Relaxed surfaces of CdGeTeO6 (P312)

Miller indices refer to the conventional cell with roughly a = 5.0 Å, c = 4.8 Å. A slab's termination, or an adsorbate's site, needn't be the most stable one. Unless it was free, the lattice is the bulk crystal's, which may come from another functional.

A (0001) slab (4 Cd, 4 Ge, 24 O and 4 Te atoms), relaxed in r2SCAN:
36
Lattice="5.0498 0 0 0 8.7466 0 0 0 24.1336" pbc="T T F"
Cd 5.042 8.729 7.86
O 0.97 1.723 8.509
O 3.523 2.703 8.547
O 3.503 6.092 8.529
O 1.027 7.03 8.495
O 3.032 8.741 8.455
O 0.638 4.339 8.594
Te 2.542 1.504 9.62
Ge 5.033 2.956 9.602
Te 5.043 5.787 9.598
Ge 2.551 7.246 9.612
O 4.15 7.195 10.637
O 1.846 8.726 10.589
O 4.166 1.573 10.655
O 1.555 2.744 10.692
O 4.372 4.358 10.724
O 1.602 6.018 10.673
Cd 2.483 4.374 12.046
Cd 0.042 0.001 12.087
O 0.97 7.117 13.442
O 3.202 8.731 13.409
O 0.923 1.645 13.461
O 3.425 2.821 13.497
O 0.679 4.353 13.544
O 3.409 5.946 13.478
Te 2.532 1.414 14.536
Ge 5.024 2.872 14.521
Te 5.033 5.877 14.514
Ge 2.542 7.33 14.531
O 1.886 8.713 15.54
O 4.072 1.719 15.605
O 1.498 2.657 15.638
O 1.555 6.096 15.625
O 4.052 7.076 15.586
O 4.543 4.368 15.678
Cd 2.532 4.356 16.273

A (0001) slab with H2O added as an adsorbate (4 Cd, 4 Ge, 2 H, 25 O and 4 Te atoms), relaxed in r2SCAN with the first 25 atoms held:
39
Lattice="5.0498 0 0 0 8.7466 0 0 0 24.1336" pbc="T T F"
Cd 5.042 8.729 6.61
O 1.027 7.03 7.245
O 3.032 8.741 7.205
O 0.97 1.723 7.259
O 3.523 2.703 7.297
O 0.638 4.339 7.344
O 3.503 6.092 7.279
Te 5.043 5.787 8.348
Te 2.542 1.504 8.37
Ge 5.033 2.956 8.352
Ge 2.551 7.246 8.362
O 1.846 8.726 9.339
O 4.166 1.573 9.405
O 1.555 2.744 9.442
O 1.602 6.018 9.423
O 4.15 7.195 9.387
O 4.372 4.358 9.474
Cd 0.042 0.001 10.837
Cd 2.483 4.374 10.796
O 0.923 1.645 12.211
O 3.425 2.821 12.247
O 3.409 5.946 12.228
O 0.97 7.117 12.192
O 3.202 8.731 12.159
O 0.679 4.353 12.294
Te 2.524 1.425 13.272
Ge 5.031 2.895 13.269
Te 5.03 5.868 13.269
Ge 2.542 7.322 13.281
O 4.056 7.082 14.338
O 1.902 8.722 14.298
O 4.081 1.712 14.363
O 1.511 2.688 14.36
O 4.503 4.368 14.404
O 1.562 6.078 14.377
Cd 2.511 4.399 15.241
H 3.714 2.291 15.947
O 3.306 2.819 16.692
H 2.59 2.252 17.002

A (0001) slab with NH3 added as an adsorbate (4 Cd, 4 Ge, 3 H, 1 N, 24 O and 4 Te atoms), relaxed in r2SCAN with the first 25 atoms held:
40
Lattice="5.0498 0 0 0 8.7466 0 0 0 24.1336" pbc="T T F"
Cd 5.042 8.729 6.61
O 1.027 7.03 7.245
O 3.032 8.741 7.205
O 0.97 1.723 7.259
O 3.523 2.703 7.297
O 0.638 4.339 7.344
O 3.503 6.092 7.279
Te 5.043 5.787 8.348
Te 2.542 1.504 8.37
Ge 5.033 2.956 8.352
Ge 2.551 7.246 8.362
O 1.846 8.726 9.339
O 4.166 1.573 9.405
O 1.555 2.744 9.442
O 1.602 6.018 9.423
O 4.15 7.195 9.387
O 4.372 4.358 9.474
Cd 0.042 0.001 10.837
Cd 2.483 4.374 10.796
O 0.923 1.645 12.211
O 3.425 2.821 12.247
O 3.409 5.946 12.228
O 0.97 7.117 12.192
O 3.202 8.731 12.159
O 0.679 4.353 12.294
Te 2.535 1.421 13.283
Ge 5.022 2.885 13.278
Te 5.035 5.861 13.262
Ge 2.532 7.318 13.267
O 1.56 6.07 14.349
O 4.055 7.077 14.344
O 1.903 8.709 14.3
O 4.078 1.712 14.358
O 1.513 2.675 14.389
O 4.508 4.365 14.407
Cd 2.51 4.312 15.247
H 3.559 6.476 16.128
N 3.009 5.904 16.788
H 2.184 6.453 16.999
H 3.538 5.76 17.637

A (0001) slab (4 Cd, 4 Ge, 24 O and 4 Te atoms), relaxed in HSE06+D4 with the first 25 atoms held:
36
Lattice="5.0498 0 0 0 8.7466 0 0 0 24.1336" pbc="T T F"
Cd 5.042 8.729 6.61
O 1.027 7.03 7.245
O 3.032 8.741 7.205
O 0.97 1.723 7.259
O 3.523 2.703 7.297
O 0.638 4.339 7.344
O 3.503 6.092 7.279
Te 5.043 5.787 8.348
Te 2.542 1.504 8.37
Ge 5.033 2.956 8.352
Ge 2.551 7.246 8.362
O 1.846 8.726 9.339
O 4.166 1.573 9.405
O 1.555 2.744 9.442
O 1.602 6.018 9.423
O 4.15 7.195 9.387
O 4.372 4.358 9.474
Cd 0.042 0.001 10.837
Cd 2.483 4.374 10.796
O 0.923 1.645 12.211
O 3.425 2.821 12.247
O 3.409 5.946 12.228
O 0.97 7.117 12.192
O 3.202 8.731 12.159
O 0.679 4.353 12.294
Te 5.033 5.876 13.245
Te 2.532 1.415 13.268
Ge 5.023 2.873 13.259
Ge 2.542 7.329 13.27
O 4.066 1.72 14.328
O 1.552 6.087 14.345
O 4.055 7.069 14.31
O 1.893 8.718 14.266
O 1.506 2.661 14.359
O 4.533 4.374 14.396
Cd 2.531 4.357 14.996

A (0001) slab with H2O added as an adsorbate (4 Cd, 4 Ge, 2 H, 25 O and 4 Te atoms), relaxed in HSE06+D4 with the first 25 atoms held:
39
Lattice="5.0498 0 0 0 8.7466 0 0 0 24.1336" pbc="T T F"
Cd 5.042 8.729 6.61
O 1.027 7.03 7.245
O 3.032 8.741 7.205
O 0.97 1.723 7.259
O 3.523 2.703 7.297
O 0.638 4.339 7.344
O 3.503 6.092 7.279
Te 5.043 5.787 8.348
Te 2.542 1.504 8.37
Ge 5.033 2.956 8.352
Ge 2.551 7.246 8.362
O 1.846 8.726 9.339
O 4.166 1.573 9.405
O 1.555 2.744 9.442
O 1.602 6.018 9.423
O 4.15 7.195 9.387
O 4.372 4.358 9.474
Cd 0.042 0.001 10.837
Cd 2.483 4.374 10.796
O 0.923 1.645 12.211
O 3.425 2.821 12.247
O 3.409 5.946 12.228
O 0.97 7.117 12.192
O 3.202 8.731 12.159
O 0.679 4.353 12.294
Te 2.524 1.426 13.254
Ge 5.03 2.896 13.256
Te 5.03 5.867 13.251
Ge 2.543 7.321 13.27
O 4.073 1.716 14.338
O 1.517 2.688 14.331
O 1.559 6.069 14.347
O 4.059 7.074 14.312
O 1.909 8.727 14.275
O 4.498 4.374 14.373
Cd 2.512 4.394 15.206
H 3.714 2.281 15.916
O 3.318 2.816 16.658
H 2.615 2.252 16.995

A (0001) slab with NH3 added as an adsorbate (4 Cd, 4 Ge, 3 H, 1 N, 24 O and 4 Te atoms), relaxed in HSE06+D4 with the first 25 atoms held:
40
Lattice="5.0498 0 0 0 8.7466 0 0 0 24.1336" pbc="T T F"
Cd 5.042 8.729 6.61
O 1.027 7.03 7.245
O 3.032 8.741 7.205
O 0.97 1.723 7.259
O 3.523 2.703 7.297
O 0.638 4.339 7.344
O 3.503 6.092 7.279
Te 5.043 5.787 8.348
Te 2.542 1.504 8.37
Ge 5.033 2.956 8.352
Ge 2.551 7.246 8.362
O 1.846 8.726 9.339
O 4.166 1.573 9.405
O 1.555 2.744 9.442
O 1.602 6.018 9.423
O 4.15 7.195 9.387
O 4.372 4.358 9.474
Cd 0.042 0.001 10.837
Cd 2.483 4.374 10.796
O 0.923 1.645 12.211
O 3.425 2.821 12.247
O 3.409 5.946 12.228
O 0.97 7.117 12.192
O 3.202 8.731 12.159
O 0.679 4.353 12.294
Te 5.035 5.86 13.243
Te 2.535 1.423 13.266
Ge 5.022 2.885 13.266
Ge 2.532 7.318 13.256
O 4.072 1.713 14.332
O 1.554 6.065 14.32
O 4.057 7.067 14.32
O 1.909 8.715 14.276
O 1.519 2.678 14.36
O 4.503 4.37 14.376
Cd 2.512 4.316 15.21
H 3.569 6.468 16.089
N 3.021 5.899 16.751
H 2.202 6.451 16.972
H 3.556 5.749 17.595
